Relaxed structures from a DFT study of interstitial H in amorphous In-Ga-Zn oxide (In:Ga:Zn = 4:1:1)

They can include metastable forms and reference structures, such as a clean host or a free molecule. Learned potentials proposed many of the starting structures, and made any amorphous part.

A periodic cell (Ga12HIn48O102Zn12, charge +1), relaxed in HSE06:
175
Lattice="13.0452 0 0 0 13.0452 0 0 0 13.0452" pbc="T T T"
O 3.263 8.439 0.17
O 9.631 2.421 0.306
O 9.917 5.452 0.322
Ga 2.532 12.725 0.286
O 5.377 6.004 0.437
O 0.786 9.869 0.361
O 7.081 3.47 0.542
O 7.647 8.036 0.53
O 12.388 4.306 0.559
O 0.394 6.885 0.642
O 8.575 11.076 0.624
In 12.754 11.669 0.629
O 6.067 9.987 0.729
In 6.612 12.116 0.728
O 2.591 1.422 0.9
O 10.997 8.272 1.007
Zn 10.629 0.923 1.206
In 4.126 10.136 1.292
O 12.604 1.617 1.4
In 4.373 4.395 1.427
O 2.302 4.485 1.392
In 11.532 6.213 1.543
In 8.798 4.125 1.579
O 7.506 0.776 1.694
O 4.638 12.18 1.703
Zn 6.515 6.834 1.844
In 1.715 8.039 1.864
O 1.538 12.151 1.875
In 7.999 9.613 1.984
Ga 12.371 3.335 2.196
O 11.953 11.119 2.471
Ga 6.481 2.058 2.564
O 4.789 2.718 2.583
O 10.603 3.627 2.628
In 1.394 1.08 2.671
O 7.967 5.73 2.678
O 2.987 9.503 2.854
O 12.88 5.254 2.998
In 11.372 9.075 2.984
O 10.12 0.611 3.051
Ga 1.658 4.852 3.099
O 2.459 6.593 3.116
Zn 0.97 10.706 3.071
O 5.299 5.467 3.164
O 6.906 8.252 3.229
O 7.06 11.2 3.191
O 7.735 3.248 3.338
O 0.36 8.819 3.281
O 0.732 2.939 3.416
O 10.779 6.923 3.397
O 9.37 9.259 3.561
In 4.578 12.684 3.636
In 8.242 12.877 3.68
O 6.186 0.844 4.046
Ga 6.755 4.732 4.118
In 8.757 7.11 4.065
O 0.129 0.264 4.244
In 11.384 12.288 4.163
O 2.994 0.845 4.273
In 9.738 2.821 4.313
In 3.96 6.317 4.501
In 6.18 9.686 4.54
Zn 3.922 2.819 4.567
O 2.752 4.436 4.559
Ga 3.128 9.54 4.74
In 11.938 5.779 4.792
O 4.451 10.954 4.81
O 1.607 10.828 4.963
O 4.639 8.248 5.102
O 11.603 10.203 5.059
Zn 13.026 2.391 5.205
O 9.546 12.023 5.195
O 8.454 1.422 5.266
O 10.221 4.685 5.278
O 7.275 6.061 5.304
O 5.766 3.536 5.356
In 9.566 9.951 5.645
In 1.622 12.799 5.63
O 11.153 2.092 5.654
In 0.276 9.236 5.838
O 2.204 8.421 5.895
In 6.557 1.611 6.029
O 0.048 4.381 6.044
O 12.279 7.435 5.974
O 9.212 7.829 6.047
O 7.477 10.114 6.081
O 5.993 12.676 6.586
O 0.882 1.414 6.665
O 3.463 2.869 6.699
In 2.036 4.45 6.702
O 3.875 5.748 6.667
In 9.754 0.831 6.814
Zn 4.377 11.713 6.766
In 11.005 3.849 7.061
In 7.572 6.947 7.147
In 3.857 7.823 7.234
Ga 7.258 11.515 7.241
O 11.558 12.89 7.215
In 5.193 4.139 7.419
In 10.856 7.614 7.429
O 2.738 12.497 7.426
O 4.16 9.961 7.537
Zn 2.671 1.499 7.792
O 9.393 2.703 7.794
O 6.543 2.526 7.874
O 10.145 9.644 7.896
O 0.139 10.134 7.902
O 8.491 12.674 7.934
O 10.325 5.647 8.007
Ga 12.709 1.076 8.12
O 5.759 7.681 8.237
O 6.956 5.256 8.38
O 12.148 2.806 8.464
In 2.344 10.248 8.539
In 11.319 11.337 8.57
O 2.491 8.07 8.793
O 1.834 4.728 8.861
O 7.116 10.51 8.86
O 12.293 7.454 9.004
O 8.298 7.712 8.985
In 8.377 3.834 9.141
O 1.33 1.475 9.22
Zn 5.398 9.487 9.214
O 4.362 3.048 9.268
Ga 8.703 9.5 9.349
Ga 5.854 2.003 9.52
O 5.902 0.205 9.66
In 1.264 6.658 9.717
Zn 12.827 9.28 9.734
O 12.225 12.931 9.712
Ga 6.58 6.772 9.797
In 11.117 5.88 9.895
In 0.381 3.324 9.985
O 9.604 11.169 9.96
In 7.832 12.41 9.986
O 3.92 10.362 10.211
O 1.284 10.891 10.222
O 9.928 4.299 10.516
O 5.09 5.7 10.535
In 1.289 12.915 10.469
O 7.073 2.933 10.649
In 3.39 4.229 10.619
O 12.877 5.239 10.81
O 5.84 8.295 11.026
H 10.756 8.255 11.011
Zn 10.999 0.635 11.146
O 0.898 8.278 11.056
In 4.774 12.109 11.072
O 8.971 0.601 11.201
O 7.668 5.971 11.154
O 8.593 9.158 11.315
O 11.555 9.816 11.258
O 3.228 0.415 11.411
O 2.565 6.017 11.447
O 10.759 7.337 11.369
O 12.14 2.226 11.452
O 6.67 11.264 11.564
O 1.678 3.305 11.657
In 2.278 9.731 11.713
In 6.331 4.583 11.954
In 4.337 7.094 12.003
Ga 6.89 9.406 12.142
In 9.872 10.849 12.053
In 10.865 3.69 12.241
O 4.471 3.597 12.412
In 8.942 7.081 12.352
O 5.876 0.69 12.533
In 7.767 1.736 12.494
O 0.826 12.946 12.462
In 12.482 8.466 12.591
Zn 4.168 1.725 12.689
In 1.14 5.107 12.748
O 3.37 11.208 12.722
Zn 0.659 1.923 12.782
O 11.026 12.504 12.84

A periodic cell (Ga12HIn48O102Zn12, charge +1), relaxed in r2SCAN:
175
Lattice="13.0452 0 0 0 13.0452 0 0 0 13.0452" pbc="T T T"
O 3.255 8.427 0.113
O 9.584 2.449 0.321
O 9.899 5.447 0.323
H 10.872 9.585 0.265
O 5.397 6.018 0.44
O 0.787 9.709 0.351
Ga 2.504 12.668 0.354
O 7.671 8.06 0.532
O 7.016 3.459 0.625
O 12.389 4.283 0.591
O 0.369 6.838 0.61
In 12.631 11.543 0.569
O 6.045 9.99 0.736
In 6.521 12.148 0.795
O 2.54 1.399 0.898
O 8.505 11.274 0.857
O 10.959 8.188 1.057
Zn 10.643 1.018 1.283
In 4.089 10.101 1.271
O 2.301 4.416 1.403
In 4.385 4.411 1.446
O 12.622 1.64 1.459
In 8.783 4.143 1.596
In 11.511 6.164 1.564
O 7.465 0.819 1.712
O 4.531 12.192 1.685
Zn 6.525 6.854 1.825
In 1.649 8.063 1.807
O 1.507 12.109 1.898
In 7.95 9.633 2.009
Ga 12.398 3.348 2.249
O 11.918 11.091 2.483
Ga 6.458 2.117 2.576
O 4.74 2.717 2.623
O 10.617 3.66 2.649
In 1.375 1.056 2.701
O 7.945 5.744 2.692
O 2.967 9.478 2.845
O 12.897 5.252 3.013
O 2.474 6.599 3.035
In 11.342 9.041 3.021
O 10.107 0.679 3.112
Ga 1.678 4.86 3.1
Zn 0.935 10.704 3.074
O 5.288 5.48 3.17
O 6.867 8.252 3.223
O 6.955 11.239 3.234
O 0.345 8.809 3.336
O 7.734 3.266 3.373
O 10.762 6.898 3.431
O 0.763 2.942 3.474
O 9.329 9.265 3.588
In 4.587 12.692 3.635
In 8.213 12.895 3.689
O 6.174 0.883 4.063
Ga 6.744 4.759 4.136
In 8.735 7.119 4.077
In 11.367 12.28 4.175
O 0.118 0.25 4.276
O 2.989 0.838 4.297
In 9.744 2.807 4.324
In 3.935 6.359 4.497
Zn 3.922 2.823 4.577
O 2.762 4.47 4.576
In 6.165 9.684 4.561
Ga 3.131 9.528 4.722
In 11.927 5.745 4.805
O 4.431 10.963 4.814
O 1.624 10.812 4.96
O 4.65 8.262 5.122
O 11.589 10.206 5.059
Zn 13.042 2.38 5.229
O 9.513 12.01 5.213
O 8.46 1.419 5.297
O 10.194 4.678 5.323
O 7.225 6.104 5.319
O 5.772 3.571 5.374
O 11.177 2.087 5.678
In 0.289 9.19 5.729
In 9.58 9.934 5.689
In 1.631 12.781 5.651
O 2.21 8.332 5.82
O 12.236 7.435 5.947
In 6.564 1.646 6.046
O 0.036 4.372 6.082
O 9.199 7.816 6.063
O 7.474 10.042 6.122
O 6.063 12.672 6.582
O 0.936 1.423 6.676
O 3.501 2.861 6.683
In 2.045 4.442 6.697
O 3.86 5.768 6.708
Zn 4.444 11.729 6.715
In 9.793 0.808 6.817
In 11.007 3.837 7.104
In 7.519 7.018 7.157
Ga 7.305 11.481 7.234
O 11.623 12.861 7.194
In 3.807 7.849 7.26
In 5.209 4.176 7.436
In 10.816 7.523 7.429
O 4.224 9.97 7.498
O 2.802 12.488 7.455
O 0.22 10.218 7.746
Zn 2.729 1.542 7.837
O 9.409 2.654 7.832
O 6.584 2.563 7.902
O 10.218 9.586 7.927
O 8.561 12.617 7.942
Ga 12.748 1.063 8.115
O 10.228 5.595 8.09
O 5.726 7.699 8.271
O 6.955 5.292 8.398
O 12.162 2.775 8.483
In 2.488 10.494 8.532
In 11.421 11.293 8.559
O 12.411 7.232 8.836
O 2.339 8.146 8.765
O 1.892 4.648 8.877
O 7.19 10.504 8.889
O 8.295 7.732 9.019
In 8.413 3.886 9.127
Zn 0.25 8.935 9.145
O 1.362 1.467 9.219
Zn 5.456 9.505 9.216
O 4.358 2.991 9.263
Ga 5.891 2.015 9.541
Ga 8.81 9.482 9.453
O 5.909 0.208 9.64
In 1.314 6.523 9.745
O 12.248 12.936 9.728
Ga 6.619 6.783 9.829
In 7.818 12.377 9.925
In 0.392 3.296 10.011
In 11.1 5.921 9.978
O 9.778 11.119 10.004
O 3.971 10.414 10.172
O 1.276 10.91 10.186
O 9.963 4.247 10.516
O 5.12 5.679 10.54
In 1.308 12.939 10.518
In 3.426 4.181 10.646
O 7.119 2.916 10.689
O 12.905 5.211 10.847
O 0.802 8.308 10.921
O 5.835 8.308 11.014
In 4.789 12.149 11.108
Zn 11.095 0.661 11.176
O 7.718 6.016 11.196
O 8.936 0.389 11.337
O 10.843 7.426 11.329
O 3.217 0.444 11.412
O 8.581 9.27 11.381
O 12.18 2.244 11.492
O 2.576 5.999 11.455
O 6.702 11.285 11.599
O 1.715 3.255 11.681
In 2.212 9.715 11.694
In 6.386 4.603 11.989
In 4.353 7.086 11.993
In 9.559 11.334 12.139
Ga 6.868 9.396 12.153
In 10.86 3.705 12.273
In 9.072 7.212 12.332
O 4.498 3.596 12.434
In 12.414 8.296 12.431
O 5.813 0.696 12.545
O 0.796 12.862 12.501
In 7.732 1.714 12.55
O 11.246 10.148 12.572
Zn 4.097 1.741 12.706
O 3.346 11.189 12.688
Zn 0.669 1.881 12.835
In 1.146 5.053 12.77
O 11.015 12.764 12.914

A periodic cell (Ga12HIn48O102Zn12, charge +1), relaxed in HSE06:
175
Lattice="13.0452 0 0 0 13.0452 0 0 0 13.0452" pbc="T T T"
O 3.257 8.436 0.099
O 9.585 2.45 0.306
O 9.9 5.448 0.347
H 10.88 9.573 0.267
O 0.781 9.714 0.339
Ga 2.466 12.672 0.322
O 5.396 6.016 0.453
O 7.699 8.063 0.536
O 7.047 3.47 0.599
O 12.389 4.292 0.59
O 0.384 6.839 0.61
In 12.62 11.533 0.563
O 6.045 9.978 0.734
O 8.489 11.247 0.825
In 6.532 12.141 0.799
O 2.527 1.385 0.903
O 11.004 8.187 1.07
Zn 10.635 1.021 1.281
In 4.095 10.105 1.258
O 2.314 4.442 1.405
O 12.615 1.65 1.45
In 4.392 4.413 1.451
In 8.784 4.14 1.603
In 11.519 6.172 1.563
O 7.462 0.812 1.727
O 4.567 12.167 1.702
Zn 6.549 6.855 1.824
In 1.651 8.066 1.808
O 1.48 12.115 1.874
In 7.957 9.629 2.011
Ga 12.39 3.35 2.248
O 11.912 11.079 2.473
Ga 6.465 2.1 2.604
O 4.758 2.722 2.615
In 1.345 1.047 2.693
O 10.603 3.62 2.651
O 7.947 5.734 2.706
O 2.973 9.477 2.823
O 12.888 5.241 3.016
In 11.352 9.03 3.023
O 10.098 0.649 3.108
Ga 1.673 4.87 3.096
O 2.457 6.611 3.05
Zn 0.922 10.707 3.061
O 5.28 5.473 3.187
O 6.882 8.255 3.231
O 6.995 11.219 3.24
O 0.347 8.809 3.324
O 7.731 3.265 3.381
O 10.763 6.883 3.432
O 0.745 2.926 3.471
O 9.343 9.244 3.578
In 4.564 12.696 3.629
In 8.217 12.882 3.698
O 6.162 0.863 4.074
Ga 6.74 4.759 4.143
In 8.741 7.113 4.082
In 11.352 12.261 4.156
O 0.101 0.219 4.261
O 2.967 0.821 4.284
In 9.742 2.808 4.34
In 3.927 6.362 4.49
Zn 3.918 2.846 4.576
O 2.749 4.479 4.572
In 6.17 9.683 4.556
Ga 3.128 9.525 4.699
In 11.933 5.746 4.809
O 4.437 10.958 4.791
O 1.622 10.806 4.94
O 4.642 8.263 5.101
O 11.586 10.192 5.052
Zn 13.034 2.39 5.244
O 9.518 11.995 5.205
O 8.457 1.415 5.3
O 10.222 4.667 5.329
O 7.252 6.088 5.33
O 5.763 3.557 5.379
In 1.612 12.763 5.627
O 11.163 2.094 5.693
In 0.29 9.196 5.73
In 9.575 9.925 5.671
O 2.211 8.356 5.823
O 12.243 7.438 5.942
In 6.561 1.632 6.044
O 0.053 4.378 6.083
O 9.196 7.816 6.069
O 7.477 10.064 6.105
O 6.056 12.671 6.6
O 0.904 1.374 6.673
O 3.47 2.874 6.695
In 2.049 4.467 6.705
O 3.861 5.773 6.696
Zn 4.441 11.713 6.693
In 9.775 0.835 6.839
In 11.008 3.844 7.115
In 7.525 6.998 7.167
Ga 7.312 11.49 7.231
O 11.574 12.879 7.231
In 3.805 7.853 7.25
In 5.203 4.165 7.437
In 10.831 7.535 7.42
O 2.79 12.468 7.42
O 4.225 9.96 7.497
O 0.197 10.227 7.746
Zn 2.678 1.513 7.787
O 6.565 2.553 7.88
O 9.409 2.682 7.853
O 10.213 9.582 7.928
O 8.542 12.641 7.951
Ga 12.728 1.06 8.13
O 10.266 5.615 8.094
O 5.718 7.686 8.264
O 6.962 5.283 8.406
O 12.177 2.786 8.479
In 2.515 10.497 8.54
In 11.406 11.291 8.551
O 12.417 7.245 8.838
O 2.34 8.148 8.756
O 1.892 4.669 8.877
O 7.195 10.514 8.881
O 8.27 7.737 9.017
Zn 0.275 8.936 9.133
O 1.357 1.465 9.22
In 8.428 3.909 9.155
Zn 5.463 9.5 9.215
O 4.404 3.06 9.278
Ga 8.801 9.485 9.445
Ga 5.906 2.036 9.535
O 5.913 0.236 9.675
O 12.257 12.924 9.728
In 1.326 6.532 9.755
Ga 6.614 6.788 9.834
In 7.807 12.378 9.93
In 0.401 3.307 10.005
In 11.129 5.937 9.977
O 9.776 11.119 10.001
O 3.988 10.436 10.168
O 1.311 10.917 10.176
O 9.977 4.285 10.527
In 1.308 12.937 10.507
O 5.125 5.691 10.568
O 7.137 2.926 10.685
In 3.434 4.194 10.663
O 12.924 5.22 10.835
O 0.81 8.318 10.925
O 5.836 8.306 11.026
In 4.789 12.157 11.114
Zn 11.116 0.656 11.187
O 7.711 6.017 11.202
O 8.916 0.372 11.349
O 3.208 0.428 11.432
O 10.852 7.4 11.362
O 8.578 9.267 11.369
O 12.172 2.266 11.483
O 2.585 6.002 11.46
O 6.686 11.283 11.591
O 1.714 3.272 11.674
In 2.205 9.723 11.702
In 6.386 4.604 11.99
In 4.362 7.088 12.011
In 9.562 11.327 12.13
Ga 6.875 9.403 12.151
In 10.855 3.715 12.279
In 9.066 7.198 12.322
O 4.503 3.593 12.443
In 12.424 8.293 12.434
O 0.768 12.862 12.478
O 5.824 0.691 12.566
In 7.732 1.715 12.55
O 11.239 10.137 12.574
Zn 4.105 1.734 12.732
O 3.332 11.192 12.698
Zn 0.655 1.888 12.827
In 1.149 5.057 12.77
O 11.011 12.749 12.913

A periodic cell (Ga12HIn48O102Zn12, charge +1), relaxed in r2SCAN:
175
Lattice="13.0452 0 0 0 13.0452 0 0 0 13.0452" pbc="T T T"
O 3.317 8.399 0.136
O 9.614 2.441 0.347
O 9.905 5.444 0.315
O 5.417 5.988 0.438
O 0.876 9.694 0.446
O 7.651 8.037 0.503
In 12.671 11.513 0.482
Ga 2.584 12.656 0.477
O 7.042 3.433 0.612
O 12.391 4.291 0.589
O 0.339 6.892 0.561
O 6.064 9.991 0.744
O 8.558 11.154 0.709
In 6.583 12.123 0.76
O 2.606 1.413 0.932
O 10.922 8.272 0.975
Zn 10.648 0.979 1.285
In 4.115 10.095 1.286
O 2.297 4.434 1.402
In 4.381 4.393 1.44
O 12.627 1.66 1.478
In 11.518 6.223 1.507
In 8.799 4.136 1.595
O 7.5 0.784 1.709
O 4.541 12.203 1.667
Zn 6.527 6.842 1.823
In 1.634 8.06 1.811
In 7.987 9.609 1.979
O 1.584 12.134 1.986
Ga 12.387 3.374 2.256
O 11.954 11.107 2.428
Ga 6.479 2.093 2.549
O 4.764 2.708 2.616
In 1.368 1.085 2.718
O 10.614 3.671 2.672
O 7.947 5.734 2.685
O 2.972 9.474 2.847
In 11.327 9.078 2.935
O 12.896 5.281 2.987
O 2.462 6.611 3.047
O 10.113 0.677 3.116
Ga 1.673 4.867 3.104
Zn 0.938 10.694 3.053
O 5.284 5.477 3.16
O 6.886 8.249 3.214
O 7 11.225 3.18
O 0.319 8.807 3.347
O 7.735 3.253 3.366
O 10.761 6.924 3.38
O 0.753 2.969 3.487
O 9.343 9.278 3.584
In 4.556 12.712 3.62
In 8.216 12.891 3.698
O 6.176 0.862 4.048
Ga 6.737 4.742 4.122
In 8.739 7.115 4.064
In 11.374 12.28 4.147
O 0.107 0.273 4.287
O 2.985 0.861 4.323
In 9.736 2.808 4.334
In 3.942 6.364 4.491
In 6.184 9.701 4.538
Zn 3.924 2.831 4.576
O 2.766 4.476 4.571
Ga 3.14 9.54 4.719
In 11.916 5.759 4.773
O 4.441 10.976 4.807
O 1.62 10.813 4.963
O 4.657 8.274 5.118
O 11.598 10.235 5.054
Zn 13.031 2.382 5.241
O 9.527 12.017 5.21
O 8.449 1.415 5.296
O 10.192 4.699 5.32
O 7.219 6.093 5.299
O 5.761 3.563 5.367
O 11.166 2.09 5.688
In 0.276 9.17 5.664
In 9.585 9.943 5.682
In 1.615 12.78 5.655
O 2.205 8.348 5.815
O 12.199 7.444 5.946
In 6.547 1.634 6.036
O 0.028 4.386 6.075
O 9.171 7.825 6.05
O 7.475 10.077 6.111
O 6.029 12.672 6.595
O 0.918 1.413 6.69
O 3.484 2.872 6.682
In 2.035 4.457 6.697
O 3.854 5.77 6.7
Zn 4.415 11.72 6.732
In 9.773 0.802 6.825
In 11 3.84 7.1
In 7.48 7.008 7.133
O 11.598 12.861 7.237
In 3.798 7.847 7.25
Ga 7.275 11.49 7.262
In 5.198 4.163 7.439
In 10.766 7.484 7.422
O 4.197 9.967 7.528
O 2.758 12.458 7.483
Zn 2.721 1.548 7.826
O 9.393 2.662 7.811
O 6.567 2.546 7.891
O 10.231 9.568 7.934
O 0.256 10.239 7.851
O 8.549 12.606 7.958
Ga 12.735 1.059 8.14
O 10.179 5.571 8.108
O 5.702 7.69 8.267
O 6.938 5.283 8.383
O 12.146 2.778 8.49
In 2.393 10.451 8.506
In 11.365 11.312 8.608
O 2.299 8.136 8.732
O 12.398 7.128 8.796
O 1.892 4.652 8.886
O 7.147 10.487 8.893
O 8.277 7.719 8.985
In 8.409 3.879 9.123
Zn 0.17 8.809 9.081
O 1.364 1.52 9.209
Zn 5.401 9.503 9.226
O 4.355 2.977 9.262
Ga 8.77 9.467 9.414
Ga 5.888 1.988 9.533
O 5.928 0.181 9.642
In 1.324 6.513 9.778
Ga 6.611 6.767 9.809
O 12.289 12.931 9.762
In 0.371 3.314 10.018
In 11.079 5.896 9.992
O 9.704 11.119 9.988
In 7.848 12.361 9.991
O 3.804 10.399 10.167
O 1.206 11.015 10.394
O 9.961 4.216 10.53
O 5.12 5.668 10.535
In 1.348 0.079 10.62
O 7.105 2.922 10.669
In 3.424 4.157 10.655
H 0.26 10.878 10.651
O 12.898 5.211 10.862
O 0.802 8.339 10.901
O 5.828 8.329 10.995
In 4.774 12.127 11.087
Zn 11.032 0.641 11.2
O 7.714 6.009 11.175
O 8.982 0.5 11.26
O 10.83 7.431 11.299
O 3.289 0.499 11.352
O 8.606 9.233 11.359
O 12.195 2.201 11.501
O 2.59 5.996 11.467
O 6.647 11.247 11.572
O 1.704 3.261 11.692
In 2.26 9.643 11.756
O 11.831 10.405 11.836
In 6.397 4.582 11.98
In 4.388 7.062 11.996
In 9.844 11.012 12.137
Ga 6.888 9.392 12.152
In 10.879 3.676 12.277
In 9.076 7.19 12.325
O 4.506 3.583 12.434
In 12.334 8.445 12.413
O 5.862 0.68 12.542
In 7.78 1.711 12.521
O 0.88 12.913 12.59
Zn 4.156 1.719 12.72
O 3.36 11.197 12.69
In 1.134 5.085 12.775
Zn 0.69 1.92 12.886
O 10.99 12.704 12.947

A periodic cell (Ga12HIn48O102Zn12, charge +1), relaxed in HSE06:
175
Lattice="13.0452 0 0 0 13.0452 0 0 0 13.0452" pbc="T T T"
O 3.324 8.411 0.123
O 9.614 2.445 0.334
O 9.908 5.444 0.338
O 0.873 9.691 0.442
Ga 2.531 12.672 0.412
O 5.416 5.991 0.452
O 7.679 8.043 0.507
In 12.652 11.502 0.472
O 7.074 3.453 0.582
O 12.393 4.292 0.586
O 0.353 6.883 0.567
O 6.066 9.984 0.742
O 8.542 11.13 0.683
In 6.593 12.122 0.767
O 2.591 1.402 0.937
O 10.963 8.254 0.989
Zn 10.636 0.98 1.28
In 4.121 10.111 1.279
In 4.391 4.4 1.447
O 2.314 4.461 1.402
O 12.617 1.664 1.471
In 11.527 6.222 1.51
In 8.8 4.133 1.603
O 7.497 0.778 1.731
O 4.591 12.18 1.688
Zn 6.551 6.845 1.824
In 1.64 8.062 1.806
O 1.565 12.138 1.945
In 7.992 9.608 1.984
Ga 12.379 3.37 2.255
O 11.949 11.091 2.416
Ga 6.484 2.074 2.587
O 4.782 2.715 2.607
In 1.347 1.07 2.704
O 10.602 3.633 2.675
O 7.95 5.725 2.7
O 2.979 9.472 2.826
In 11.336 9.064 2.929
O 12.888 5.263 2.992
Zn 0.938 10.696 3.026
O 10.107 0.645 3.112
Ga 1.669 4.873 3.099
O 2.442 6.622 3.061
O 5.277 5.473 3.18
O 6.904 8.252 3.225
O 7.042 11.204 3.195
O 0.321 8.804 3.334
O 7.732 3.253 3.375
O 10.764 6.905 3.385
O 0.741 2.948 3.48
O 9.36 9.26 3.57
In 4.539 12.712 3.617
In 8.225 12.878 3.707
O 6.163 0.844 4.066
Ga 6.736 4.745 4.133
In 8.748 7.111 4.068
In 11.364 12.258 4.127
O 0.095 0.24 4.268
O 2.968 0.84 4.312
In 9.736 2.804 4.346
In 3.929 6.367 4.484
In 6.192 9.698 4.537
Zn 3.919 2.85 4.577
O 2.755 4.484 4.567
Ga 3.145 9.535 4.697
In 11.92 5.75 4.777
O 4.45 10.968 4.789
O 1.621 10.803 4.934
O 4.652 8.272 5.1
O 11.6 10.218 5.051
O 9.538 12.002 5.202
O 8.447 1.407 5.3
Zn 13.025 2.386 5.25
O 10.218 4.681 5.325
O 7.252 6.079 5.312
O 5.756 3.55 5.373
In 0.284 9.154 5.622
In 1.597 12.756 5.627
O 11.154 2.093 5.702
In 9.584 9.936 5.662
O 2.211 8.364 5.812
O 12.216 7.433 5.94
In 6.546 1.619 6.038
O 0.045 4.386 6.075
O 9.176 7.828 6.055
O 7.483 10.094 6.097
O 6.021 12.669 6.615
O 0.886 1.36 6.684
O 3.456 2.883 6.694
In 2.039 4.478 6.705
O 3.853 5.774 6.69
Zn 4.413 11.701 6.715
In 9.756 0.824 6.845
In 11 3.843 7.109
In 7.493 6.989 7.144
In 3.797 7.849 7.244
Ga 7.281 11.495 7.259
O 11.552 12.875 7.272
In 5.192 4.152 7.44
In 10.788 7.498 7.41
O 2.747 12.44 7.445
O 4.189 9.957 7.533
Zn 2.67 1.514 7.769
O 9.393 2.685 7.831
O 6.547 2.536 7.873
O 10.235 9.566 7.943
O 0.264 10.261 7.872
O 8.527 12.631 7.963
Ga 12.715 1.056 8.15
O 10.218 5.592 8.105
O 5.697 7.679 8.259
O 6.946 5.275 8.391
O 12.162 2.788 8.483
In 2.399 10.453 8.505
In 11.359 11.311 8.607
O 2.302 8.132 8.726
O 12.403 7.146 8.8
O 1.89 4.671 8.886
O 7.151 10.497 8.887
O 8.254 7.728 8.983
In 8.421 3.899 9.147
Zn 0.198 8.81 9.076
O 1.364 1.52 9.209
Zn 5.4 9.5 9.227
O 4.396 3.043 9.279
Ga 8.764 9.473 9.409
Ga 5.9 2.011 9.53
O 5.921 0.21 9.68
In 1.338 6.52 9.788
Ga 6.606 6.777 9.814
O 12.292 12.927 9.761
In 0.378 3.326 10.011
In 11.105 5.915 9.988
O 9.7 11.128 9.986
In 7.837 12.368 9.993
O 3.802 10.424 10.163
O 1.219 11.024 10.402
O 9.971 4.258 10.537
In 1.337 0.082 10.607
O 5.125 5.685 10.561
H 0.277 10.886 10.641
O 7.117 2.941 10.663
In 3.43 4.17 10.673
O 12.915 5.221 10.849
O 0.816 8.345 10.909
O 5.828 8.334 11.005
In 4.77 12.134 11.098
Zn 11.024 0.646 11.206
O 7.706 6.018 11.184
O 8.959 0.516 11.25
O 10.837 7.407 11.331
O 8.606 9.235 11.35
O 3.261 0.466 11.413
O 12.178 2.226 11.486
O 2.598 5.997 11.473
O 6.634 11.251 11.565
O 1.699 3.275 11.684
In 2.258 9.649 11.767
O 11.812 10.383 11.861
In 6.396 4.59 11.98
In 4.398 7.066 12.013
In 9.838 11 12.128
Ga 6.896 9.402 12.154
In 10.87 3.69 12.28
In 9.073 7.176 12.321
O 4.512 3.586 12.444
In 12.345 8.435 12.417
In 7.777 1.722 12.516
O 5.876 0.683 12.564
O 0.831 12.922 12.562
O 3.349 11.197 12.704
Zn 4.17 1.719 12.762
In 1.138 5.087 12.775
Zn 0.657 1.932 12.873
O 10.973 12.69 12.941
